Relaxed structures from a DFT study of these cases:
- an O vacancy with added 2 H near the interface of amorphous Al2O3 on amorphous InGaZnO4
- an O vacancy near the interface of amorphous Al2O3 on amorphous InGaZnO4

They can include metastable forms and reference structures, such as a clean host or a free molecule. Learned potentials proposed many of the starting structures, and made any amorphous part.

A periodic cell (Al52Ga20H2In20O157Zn20, charge +2), relaxed in r2SCAN:
271
Lattice="11 0 0 0 11 0 0 0 25.6374" pbc="T T T"
O 7.578 9.439 0.221
O 0.291 9.853 0.228
Ga 8.334 3.675 0.279
In 2.601 3.888 0.447
Zn 6.93 0.22 0.57
Zn 3.559 0.436 0.604
O 5.694 7.165 0.648
Ga 5.811 5.288 0.997
In 9.427 9.013 0.997
O 8.982 5.231 1.14
In 10.948 6.073 1.11
In 3.573 7.415 1.091
O 1.4 7.644 1.13
O 5.93 3.131 1.157
O 3.945 5.236 1.422
O 9.172 2.554 1.517
O 3.071 2.099 1.553
Zn 0.077 2.84 1.597
O 3.36 9.757 1.61
O 0.471 0.911 1.71
Zn 1.479 9.569 1.81
O 0.987 4.448 2.136
O 5.88 0.184 2.321
O 9.687 7.48 2.5
O 8.892 10.448 2.495
Ga 5.748 2.015 2.558
O 6.438 5.481 2.81
Zn 8.488 5.793 2.987
Ga 10.439 0.253 3.056
O 4.269 7.564 3.103
Ga 2.837 1.962 3.346
Zn 8.925 2.832 3.365
Zn 4.678 4.61 3.382
O 0.487 9.703 3.504
In 4.293 9.749 3.473
O 7.253 1.948 3.726
O 4.539 2.682 3.769
O 1.09 6.67 3.76
Ga 1.412 4.833 3.933
Ga 10.793 7.95 3.912
In 7.377 10.713 3.957
O 3.068 0.369 4.29
O 1.551 2.905 4.252
O 9.445 4.432 4.309
In 6.005 7.111 4.294
O 10.078 1.426 4.407
Zn 2.895 7.038 4.376
O 6.053 9.206 4.405
O 3.219 5.088 4.531
O 7.948 6.785 4.963
O 2.974 8.827 5.102
Zn 1.624 10.22 5.1
O 6.165 4.224 5.31
Ga 6.684 2.439 5.43
Zn 10.811 3.221 5.375
O 10.577 8.076 5.698
O 8.395 10.241 5.744
O 5.889 0.865 5.817
O 0.984 4.815 5.92
H 5.462 4.337 5.977
Zn 3.894 1 6.117
In 8.337 4.967 6.052
In 2.767 3.515 6.172
O 5.05 6.795 6.18
O 8.277 2.657 6.33
In 9.783 0.713 6.456
In 8.673 8.197 6.544
O 0.623 10.64 6.641
Zn 0.369 6.5 6.678
In 3.852 8.299 6.913
O 10.867 2.432 7.112
O 4.274 10.407 7.264
O 9.498 6.267 7.383
In 6.582 10.716 7.473
O 4.259 4.21 7.578
O 1.722 7.723 7.591
Zn 5.589 5.692 7.686
O 7.089 8.686 7.805
O 7.3 4.687 7.865
Ga 0.785 9.341 7.893
O 8.477 0.552 8.146
In 7.972 2.683 8.484
O 6.056 1.865 8.636
Ga 4.506 2.808 8.714
O 10.119 9.12 8.703
In 0.216 3.076 9.012
O 4.207 8.316 8.998
Zn 8.58 5.613 9.055
Ga 3.96 10.193 9.109
O 2.024 9.816 9.279
O 3.583 1.137 9.511
O 5.844 6.175 9.523
O 9.35 3.837 9.596
Zn 2.269 7.634 9.557
In 6.346 8.206 9.741
O 5.813 10.337 9.674
O 0.022 1.169 9.808
O 1.721 4.03 9.959
In 9.393 10.966 9.97
Ga 9.986 7.987 10.21
Zn 1.637 0.346 10.314
O 8.329 7.122 10.279
H 3.885 1.214 10.441
O 4.423 3.549 10.431
O 0.495 7.008 10.38
Zn 6.279 1.051 10.542
O 8.112 1.534 10.585
Ga 4.689 5.364 10.663
O 3.188 6.519 10.839
Ga 2.732 3.152 11.274
O 9.756 9.448 11.367
O 2.186 1.482 11.741
In 1.167 5.503 11.673
In 9.168 2.853 11.796
O 3.336 9.453 11.859
Ga 4.202 7.622 12.05
O 5.869 8.573 11.979
O 5.216 1.23 12.133
Zn 7.585 6.336 12.06
O 10.964 3.757 12.205
O 5.424 6.034 12.243
O 8.093 4.559 12.394
Zn 4.928 10.372 12.527
O 2.802 4.4 12.562
O 10.108 1.125 12.82
Ga 0.922 1.307 13.085
O 8.293 7.821 13.244
Ga 9.781 9.029 13.178
O 0.515 8.321 13.446
Ga 2.243 9.151 13.36
O 3.199 7.409 13.54
Ga 5.903 2.047 13.627
Zn 4.303 4.94 13.572
O 7.755 2.2 13.716
O 0.49 5.693 13.672
Ga 6.681 8.488 13.804
O 1.528 10.801 13.919
O 5.837 3.84 13.988
Al 0.035 4.046 14.041
Al 7.708 4.085 14.058
O 6.224 10.247 14.076
O 1.027 2.61 14.312
Al 0.606 7.048 14.709
O 9.486 9.985 14.689
In 9.274 1.11 14.819
O 9.415 3.804 14.817
O 7.449 5.623 15.022
O 3.148 9.307 15.101
O 5.717 7.663 15.231
O 5.276 1.489 15.324
O 4.117 5.766 15.389
Al 3.633 7.575 15.355
O 10.193 7.293 15.696
Al 1.977 10.5 15.66
Al 6.149 10.988 15.683
O 3.072 3.474 15.814
Al 5.826 5.759 15.849
O 1.962 6.834 15.766
Al 1.41 2.579 16.071
O 0.651 4.318 16.089
Al 2.432 5.108 16.105
Al 8.613 6.546 16.065
O 7.787 0.368 16.222
Al 9.83 9.031 16.197
O 2.274 1.068 16.29
Al 4.594 2.811 16.382
O 8.151 8.301 16.351
O 0.519 9.697 16.352
O 10.548 1.912 16.452
Al 9.825 3.613 16.654
O 5.754 4.143 16.747
O 5.518 9.801 16.807
Al 6.499 8.274 16.945
O 8.077 2.834 17.226
O 8.915 5.172 17.177
O 3.949 7.714 17.305
O 6.65 6.439 17.364
Al 7.28 4.341 17.612
O 2.745 10.227 17.687
Al 7.885 1.189 17.78
O 4.316 1.987 17.906
O 2.521 5.25 17.869
Al 4.19 9.356 17.865
Al 2.655 1.115 18.125
O 1.542 2.617 18.052
Al 1.016 9.624 18.055
Al 2.727 6.915 18.345
O 10.145 9.12 18.428
O 10.316 3.541 18.484
O 6.48 0.562 18.647
Al 10.884 1.817 18.625
Al 1.148 4.336 18.633
O 1.371 7.999 18.575
O 9.32 0.837 18.735
O 6.731 8.533 18.722
O 0.857 0.225 18.814
O 0.114 5.782 18.86
Al 7.2 6.818 19.146
Al 9.454 5.078 19.186
Al 10.691 7.465 19.244
O 7.464 4.775 19.316
O 8.94 6.872 19.314
Al 5.126 1.555 19.456
O 4.549 9.377 19.643
Al 9.477 10.312 19.606
Al 6.381 10.002 19.792
O 3.349 0.938 19.867
O 3.458 6.766 19.948
O 1.876 4.259 20.334
O 0.442 1.924 20.43
O 6.006 2.828 20.439
O 5.956 6.415 20.359
O 8.003 10.188 20.491
Al 0.967 0.205 20.69
Al 4.845 7.788 20.743
Al 6.169 4.644 20.77
O 2.087 9.779 20.837
O 5.576 0.385 20.876
O 9.777 4.726 20.905
Al 3.76 10.521 20.918
Al 2.957 5.484 21.049
O 0.114 7.494 20.976
O 10.456 10.331 21.035
Al 1.306 3 21.453
O 6.198 8.807 21.468
O 4.386 4.583 21.628
Al 1.683 8.172 21.746
Al 6.619 1.676 21.791
Al 0.06 5.79 21.774
O 3.612 8.215 22.021
O 1.818 6.275 22.145
Al 7.616 9.615 22.114
O 8.293 2.332 22.22
O 7.214 4.841 22.281
Al 8.91 4.183 22.361
O 0.986 0.471 22.505
O 2.694 2.459 22.5
O 0.411 3.953 22.604
O 3.872 10.932 22.729
Al 10.625 10.211 22.833
Al 4.159 3.365 22.895
O 7.02 0.098 22.999
O 9.077 9.055 22.969
O 5.627 2.391 23.11
O 9.79 5.917 23.063
Al 2.464 0.838 23.273
O 0.793 8.845 23.261
O 5.052 6.415 23.641
Al 4.153 7.875 23.636
Al 6.61 5.737 23.681
Al 9.288 7.438 23.728
Al 5.363 10.803 23.684
Al 8.722 1.677 23.827
O 10.012 0.485 24.173
O 9.339 3.505 24.199
O 7.598 7.141 24.197
O 5.358 9.109 24.24
Al 0.127 3.883 24.3
O 4.1 3.476 24.672
O 2.847 7.982 24.787
O 2.152 0.445 24.922
Al 5.735 2.605 24.995
Al 1.065 8.346 24.985
O 7.522 1.911 25.138
O 6.736 4.58 25.076
O 5.206 0.773 25.191
O 1.033 5.099 25.18
O 10.29 7.604 25.197
Al 6.551 8.197 25.178
O 0.638 2.524 25.303
Al 0.457 0.687 25.465

A periodic cell (Al52Ga20H2In20O157Zn20, charge +4), relaxed in HSE06:
271
Lattice="11 0 0 0 11 0 0 0 25.6374" pbc="T T T"
Ga 8.399 3.641 0.195
O 0.289 10.046 0.161
O 7.553 9.483 0.284
In 2.646 3.884 0.529
Zn 3.646 0.34 0.583
Zn 6.869 0.268 0.647
O 5.657 7.177 0.661
Ga 5.797 5.302 1.003
In 9.417 9.094 1.049
O 9.035 5.182 1.148
In 10.966 6.053 1.142
In 3.539 7.476 1.074
O 1.333 7.692 1.105
O 5.823 3.171 1.15
O 9.147 2.512 1.501
Zn 0.034 2.611 1.475
O 3.924 5.272 1.456
O 3.279 9.678 1.555
O 3.291 2.093 1.738
Zn 1.399 9.735 1.779
O 5.523 0.212 2.127
O 1.001 4.222 2.143
O 0.791 1.004 2.38
Ga 5.225 1.993 2.376
O 9.616 7.488 2.508
O 8.953 10.501 2.58
O 6.407 5.514 2.848
Zn 8.444 5.787 2.931
O 4.281 7.606 3.094
Ga 2.343 1.628 3.278
Zn 8.7 2.776 3.308
Zn 4.649 4.64 3.342
In 4.364 9.78 3.343
Ga 10.447 0.201 3.351
O 0.47 9.594 3.546
O 7.122 1.742 3.554
O 0.997 6.559 3.601
Ga 1.355 4.747 3.886
Ga 10.732 7.87 3.925
O 4.612 2.72 4
O 3.038 0.211 4.203
Zn 2.792 7.071 4.215
In 7.544 10.73 4.232
O 9.365 4.295 4.313
In 6.025 7.183 4.325
O 6.131 9.261 4.277
O 3.161 5.139 4.442
O 1.659 2.843 4.491
O 9.967 1.368 4.67
Ga 6.108 2.247 5.007
O 7.967 6.821 5.011
Zn 1.705 10.016 5.046
O 3.019 8.661 5.214
Zn 10.764 3.107 5.339
O 6.562 3.975 5.423
O 10.7 7.979 5.726
O 8.858 10.069 5.712
O 6.423 0.733 5.907
O 0.913 4.766 5.888
In 8.405 5.019 6.013
In 2.834 3.8 6.067
H 5.881 4.06 6.129
H 4.475 10.664 6.077
O 5.125 6.735 6.206
Zn 0.384 6.424 6.706
In 8.771 8.191 6.666
In 9.907 0.533 6.75
O 0.949 10.605 6.779
In 3.889 8.181 7.002
O 4.258 10.419 6.987
O 10.049 2.651 7.116
O 4.569 3.9 7.187
O 9.507 6.211 7.402
Zn 2.595 0.5 7.472
O 2.455 2.428 7.617
Zn 5.671 5.5 7.604
O 1.791 7.542 7.647
O 7.454 4.486 7.833
O 7.054 8.766 7.773
In 6.448 10.796 7.786
Ga 0.801 9.119 7.93
O 8.438 0.544 8.279
Ga 4.217 2.576 8.524
O 10.073 8.872 8.475
O 5.924 1.796 8.628
In 7.957 2.61 8.608
In 0.262 3.04 8.795
O 4.247 8.376 9.02
Zn 8.687 5.496 9.07
O 0.023 0.993 9.211
O 3.437 0.716 9.292
O 5.787 6.099 9.395
O 1.822 9.557 9.46
Zn 2.126 7.493 9.638
In 6.374 8.126 9.645
O 9.441 3.771 9.684
Ga 3.877 9.979 9.884
O 5.831 10.263 9.891
O 1.551 4.036 9.989
Zn 1.592 0.388 10.122
Ga 9.918 7.965 10.111
O 4.278 3.487 10.176
O 8.27 7.062 10.215
In 9.417 0.237 10.32
O 0.355 6.891 10.412
Ga 4.645 5.273 10.542
Zn 6.039 1.182 10.554
O 7.92 1.708 10.613
O 3.219 6.488 10.817
Ga 2.707 3.105 11.154
O 9.675 9.404 11.256
O 2.073 1.482 11.596
In 1.046 5.372 11.683
O 3.491 9.514 11.73
In 9.125 2.982 11.773
O 5.404 5.85 12.145
Zn 7.585 6.395 12.055
Ga 4.307 7.447 12.069
O 5.915 8.424 12.105
O 10.13 1.016 12.203
O 5.257 1.211 12.277
O 10.957 3.653 12.363
O 2.789 4.308 12.498
O 8.137 4.65 12.475
Zn 5.123 10.322 12.583
Ga 0.819 1.311 12.91
Ga 9.805 9.052 13.089
O 8.351 7.843 13.26
Ga 2.283 9.194 13.262
O 0.535 8.355 13.379
Zn 4.312 4.765 13.543
O 3.21 7.513 13.476
Ga 6.049 1.999 13.696
O 7.918 2.205 13.731
O 0.419 5.683 13.658
O 1.529 10.83 13.78
Ga 6.758 8.469 13.909
O 5.913 3.791 14.025
Al 7.728 4.147 14.115
Al 10.973 4.042 14.163
O 6.338 10.239 14.158
O 0.537 2.303 14.408
Al 0.59 7.075 14.637
O 9.529 10.102 14.572
In 9.359 1.19 14.929
O 9.352 3.879 14.953
O 7.42 5.692 15.042
O 3.102 9.347 15.054
O 4.104 5.774 15.294
Al 3.602 7.607 15.319
O 5.693 7.682 15.268
O 5.378 1.502 15.382
O 10.181 7.361 15.635
Al 1.913 10.541 15.553
O 3.048 3.448 15.704
O 1.95 6.837 15.681
Al 6.227 0.001 15.759
O 0.687 4.299 15.945
Al 5.79 5.817 15.858
Al 2.434 5.107 16.03
Al 1.335 2.566 16.087
Al 8.623 6.585 16.056
Al 9.803 9.097 16.082
O 7.872 0.4 16.289
O 2.205 1.073 16.265
Al 4.593 2.844 16.346
O 8.129 8.355 16.289
O 0.463 9.782 16.315
O 10.474 1.965 16.631
Al 9.713 3.644 16.767
O 5.71 4.21 16.759
O 5.518 9.817 16.825
Al 6.492 8.294 16.968
O 8.902 5.251 17.221
O 8.02 2.924 17.316
O 3.905 7.745 17.259
O 6.64 6.472 17.393
Al 7.225 4.461 17.653
O 2.715 10.269 17.688
Al 7.895 1.262 17.834
O 2.475 5.28 17.795
Al 4.149 9.385 17.834
O 4.27 2.025 17.856
O 1.526 2.659 18.044
Al 0.977 9.685 18.023
Al 2.631 1.135 18.103
Al 2.684 6.944 18.301
O 10.324 3.615 18.54
O 1.357 8.059 18.538
O 10.15 9.178 18.451
O 6.456 0.617 18.618
Al 10.875 1.866 18.656
Al 1.148 4.385 18.652
O 6.736 8.575 18.728
O 0.841 0.269 18.846
O 9.299 0.923 18.83
O 0.123 5.836 18.9
Al 7.213 6.876 19.185
Al 9.455 5.149 19.256
Al 10.7 7.531 19.258
Al 5.093 1.622 19.394
O 7.455 4.875 19.358
O 8.952 6.935 19.362
O 4.535 9.436 19.616
Al 9.479 10.359 19.608
O 3.369 0.98 19.83
Al 6.374 10.065 19.766
O 3.438 6.813 19.899
O 1.907 4.306 20.313
O 5.93 2.951 20.352
O 5.94 6.505 20.379
O 0.483 1.95 20.504
O 8.001 10.188 20.475
Al 0.957 0.25 20.736
Al 4.805 7.851 20.715
Al 6.133 4.748 20.786
O 5.613 0.49 20.854
O 2.097 9.888 20.942
Al 3.785 10.585 20.88
O 9.775 4.747 20.966
Al 2.948 5.558 21.035
O 0.135 7.563 20.98
O 10.459 10.388 21.042
Al 1.344 3.085 21.455
O 6.118 8.91 21.459
O 4.364 4.662 21.638
Al 6.529 1.864 21.677
Al 0.051 5.843 21.812
Al 1.687 8.198 21.774
O 3.592 8.204 22.019
O 1.811 6.317 22.14
Al 7.585 9.599 22.073
O 8.197 2.351 22.195
O 7.186 4.892 22.294
O 2.731 2.456 22.436
Al 8.869 4.2 22.412
O 0.501 4.019 22.636
O 3.947 10.933 22.674
O 0.946 0.463 22.777
Al 10.498 10.065 22.767
Al 4.131 3.444 22.899
O 9.014 8.959 22.881
O 7.09 0.08 23.056
O 5.606 2.478 23.074
O 9.81 5.986 23.084
Al 2.589 0.861 23.232
O 0.741 8.832 23.272
Al 4.138 7.877 23.64
Al 8.386 1.347 23.666
Al 6.59 5.757 23.72
O 5.028 6.417 23.675
Al 5.398 10.791 23.669
Al 9.252 7.438 23.787
O 9.805 0.333 23.963
O 9.32 3.647 24.159
Al 0.095 3.836 24.296
O 7.573 7.151 24.263
O 5.353 9.113 24.25
Al 0.482 0.617 24.744
O 4.051 3.49 24.674
O 2.811 8.001 24.77
O 2.291 0.559 24.899
Al 5.728 2.66 24.975
Al 1.029 8.393 25.007
O 5.215 0.817 25.108
O 7.498 1.933 25.108
O 6.723 4.583 25.097
O 0.46 2.345 25.205
O 10.246 7.705 25.244
Al 6.54 8.226 25.229
O 1.022 4.959 25.279

A periodic cell (Al52Ga20H2In20O157Zn20, charge +3, net moment 1 μB), relaxed in HSE06:
271
Lattice="11 0 0 0 11 0 0 0 25.6374" pbc="T T T"
Ga 8.325 3.678 0.232
O 7.519 9.421 0.247
O 0.256 9.837 0.19
In 2.581 3.875 0.391
Zn 6.867 0.213 0.555
Zn 3.519 0.497 0.619
O 5.656 7.152 0.648
In 9.39 9.017 0.94
Ga 5.774 5.274 0.99
O 8.935 5.228 1.141
In 10.899 6.075 1.123
In 3.54 7.41 1.052
O 1.371 7.633 1.115
O 5.886 3.143 1.171
O 3.887 5.23 1.389
O 9.171 2.56 1.468
Zn 0.085 2.825 1.514
O 2.964 2.152 1.592
O 3.312 9.793 1.599
O 0.434 0.895 1.661
Zn 1.432 9.572 1.77
O 0.86 4.44 2.207
O 5.842 0.248 2.334
O 9.619 7.519 2.477
O 8.888 10.445 2.469
Ga 5.774 2.08 2.619
O 6.331 5.494 2.828
Zn 8.397 5.832 2.949
Ga 10.418 0.269 3.015
O 4.168 7.557 3.076
Zn 8.946 2.894 3.281
Zn 4.468 4.66 3.297
Ga 2.82 2.034 3.394
In 4.222 9.735 3.429
O 0.471 9.739 3.501
O 7.333 1.909 3.717
O 4.518 2.748 3.781
O 0.972 6.723 3.75
Ga 10.699 8.017 3.891
In 7.327 10.653 3.851
Ga 1.245 4.88 3.963
O 3.073 0.406 4.293
O 9.347 4.448 4.306
Zn 2.764 7.103 4.332
In 5.903 7.106 4.267
O 5.976 9.196 4.326
O 10.141 1.414 4.43
O 1.572 2.93 4.417
O 3.073 5.154 4.547
O 7.86 6.836 4.922
O 2.949 8.861 5.115
Zn 1.593 10.245 5.099
O 6.343 4.093 5.324
Ga 7.009 2.388 5.468
Zn 10.694 3.158 5.508
O 8.341 10.161 5.614
O 10.496 8.19 5.681
Zn 4.107 0.873 5.942
O 6.074 0.913 5.879
H 5.558 4.106 5.895
O 0.744 4.897 5.872
In 8.307 5.073 6.018
In 2.539 3.718 6.236
O 5.004 6.756 6.172
In 9.685 0.521 6.34
O 8.655 2.599 6.374
In 8.569 8.2 6.492
Zn 0.284 6.627 6.679
O 0.618 10.773 6.681
In 3.85 8.29 6.912
O 4.369 10.371 7.173
O 0.718 2.671 7.307
O 9.401 6.352 7.348
H 0.952 1.733 7.401
O 4.205 3.974 7.455
Zn 5.519 5.547 7.619
O 1.691 7.785 7.566
In 6.574 10.745 7.583
O 7.283 4.61 7.789
O 7.098 8.733 7.835
Ga 0.792 9.408 7.924
O 8.55 0.528 8.107
In 8.014 2.649 8.507
O 6.113 1.847 8.614
Ga 4.464 2.659 8.724
O 10.152 9.146 8.742
Zn 8.483 5.641 9.006
O 4.186 8.416 8.976
Ga 3.952 10.343 9.027
O 3.446 1.19 9.201
O 2.029 9.86 9.269
O 5.808 6.192 9.411
O 9.327 3.894 9.469
In 0.22 3.21 9.584
Zn 2.297 7.763 9.6
O 0.05 1.174 9.682
In 6.287 8.224 9.729
O 5.792 10.38 9.67
In 9.462 10.941 9.964
O 1.942 4.069 10.062
Zn 1.783 0.531 10.184
Ga 10.015 7.961 10.221
O 8.341 7.115 10.267
O 4.589 3.547 10.382
O 0.553 7.009 10.392
Zn 6.216 1.098 10.561
O 8.131 1.488 10.559
Ga 4.753 5.372 10.647
O 3.265 6.564 10.826
Ga 3 3.064 11.312
O 9.769 9.427 11.372
In 1.426 5.552 11.661
O 2.189 1.509 11.758
In 9.027 2.715 11.948
O 3.341 9.427 11.935
O 10.891 3.697 11.956
O 5.884 8.6 11.958
Zn 7.629 6.32 12.056
Ga 4.242 7.648 12.078
O 5.265 1.272 12.209
O 5.501 6.05 12.201
O 8.115 4.529 12.424
O 2.976 4.372 12.546
Zn 4.905 10.413 12.544
O 10.159 1.136 12.891
Ga 0.989 1.298 13.142
O 8.287 7.81 13.233
Ga 9.797 8.971 13.171
O 0.531 8.256 13.447
Ga 2.238 9.121 13.403
O 3.236 7.348 13.55
Zn 4.406 4.99 13.603
O 0.551 5.606 13.579
Ga 5.941 2.054 13.705
O 7.809 2.192 13.778
Al 10.963 3.989 13.764
Ga 6.687 8.492 13.805
O 5.901 3.843 14.03
O 1.524 10.778 13.969
Al 7.744 4.114 14.108
O 6.217 10.242 14.094
O 1.048 2.716 14.276
Al 0.612 6.944 14.671
O 9.502 9.932 14.673
O 9.49 3.887 14.777
In 9.302 1.031 14.873
O 7.462 5.625 15.058
O 3.12 9.254 15.12
O 5.747 7.66 15.241
O 5.309 1.485 15.374
O 4.157 5.748 15.43
Al 3.634 7.536 15.375
O 10.195 7.23 15.644
O 1.963 6.756 15.73
Al 1.979 10.464 15.718
Al 6.156 10.965 15.709
O 3.086 3.45 15.835
Al 5.853 5.752 15.905
Al 1.4 2.578 16.075
Al 8.624 6.516 16.107
O 7.801 0.313 16.239
Al 2.474 5.077 16.157
Al 9.858 8.97 16.16
O 2.257 1.059 16.287
O 10.555 1.911 16.358
Al 4.602 2.802 16.427
O 0.709 4.292 16.384
O 8.196 8.273 16.389
O 0.503 9.666 16.385
Al 9.879 3.605 16.649
O 5.771 4.128 16.789
O 5.522 9.78 16.824
Al 6.53 8.27 16.961
O 8.095 2.788 17.185
O 8.92 5.128 17.191
O 3.938 7.702 17.305
O 6.672 6.446 17.383
Al 7.311 4.276 17.631
O 2.729 10.206 17.668
Al 7.903 1.159 17.787
O 4.303 1.959 17.926
O 2.596 5.243 17.907
Al 4.183 9.339 17.867
Al 2.644 1.089 18.139
O 1.528 2.551 18.101
Al 0.995 9.589 18.094
Al 2.748 6.903 18.375
O 10.285 3.485 18.508
Al 1.127 4.327 18.503
O 10.165 9.077 18.484
O 1.381 7.965 18.591
O 6.488 0.554 18.656
O 9.341 0.806 18.733
Al 10.899 1.801 18.724
O 6.744 8.521 18.739
O 0.1 5.753 18.839
O 0.855 0.188 18.857
Al 9.459 5.04 19.201
Al 7.208 6.8 19.155
O 7.46 4.734 19.325
O 8.941 6.829 19.328
Al 10.691 7.426 19.258
Al 5.115 1.521 19.466
O 4.552 9.359 19.64
Al 9.484 10.284 19.62
Al 6.384 9.988 19.799
O 3.358 0.886 19.87
O 3.478 6.763 19.97
O 1.852 4.261 20.296
O 5.977 2.812 20.444
O 5.967 6.4 20.366
O 0.436 1.883 20.494
O 8.004 10.183 20.499
Al 0.959 0.163 20.728
Al 4.857 7.773 20.75
Al 6.155 4.627 20.764
O 2.075 9.744 20.847
O 5.585 0.364 20.89
O 9.775 4.691 20.922
Al 3.751 10.472 20.928
Al 2.944 5.46 21.025
O 0.111 7.447 20.984
O 10.442 10.304 21.059
Al 1.319 3.016 21.427
O 6.199 8.801 21.475
O 4.374 4.569 21.628
Al 1.675 8.136 21.742
Al 6.599 1.673 21.777
Al 0.071 5.75 21.777
O 3.617 8.232 22.014
O 1.835 6.263 22.142
Al 7.611 9.614 22.118
O 8.262 2.325 22.21
O 7.19 4.828 22.285
Al 8.876 4.167 22.355
O 0.977 0.404 22.543
O 2.683 2.431 22.482
O 0.461 3.973 22.603
O 3.865 10.922 22.729
Al 10.608 10.169 22.842
Al 4.147 3.335 22.872
O 7.038 0.1 23.026
O 9.056 9.03 22.981
O 5.606 2.36 23.111
O 9.792 5.886 23.072
Al 2.456 0.82 23.269
O 0.763 8.791 23.257
Al 4.14 7.896 23.627
Al 6.588 5.732 23.675
O 5.05 6.444 23.657
Al 9.277 7.408 23.717
Al 5.355 10.819 23.676
Al 8.657 1.625 23.801
O 9.971 0.466 24.162
O 9.319 3.491 24.172
O 7.59 7.121 24.206
O 5.343 9.123 24.241
Al 0.098 3.885 24.274
O 4.083 3.466 24.653
O 2.828 7.976 24.779
O 2.141 0.452 24.924
Al 5.719 2.607 24.993
Al 1.038 8.319 24.972
O 7.494 1.919 25.136
O 6.703 4.57 25.073
O 5.176 0.78 25.195
O 0.989 5.063 25.23
O 10.262 7.58 25.199
Al 6.517 8.174 25.162
O 0.624 2.511 25.25
Al 0.428 0.674 25.41
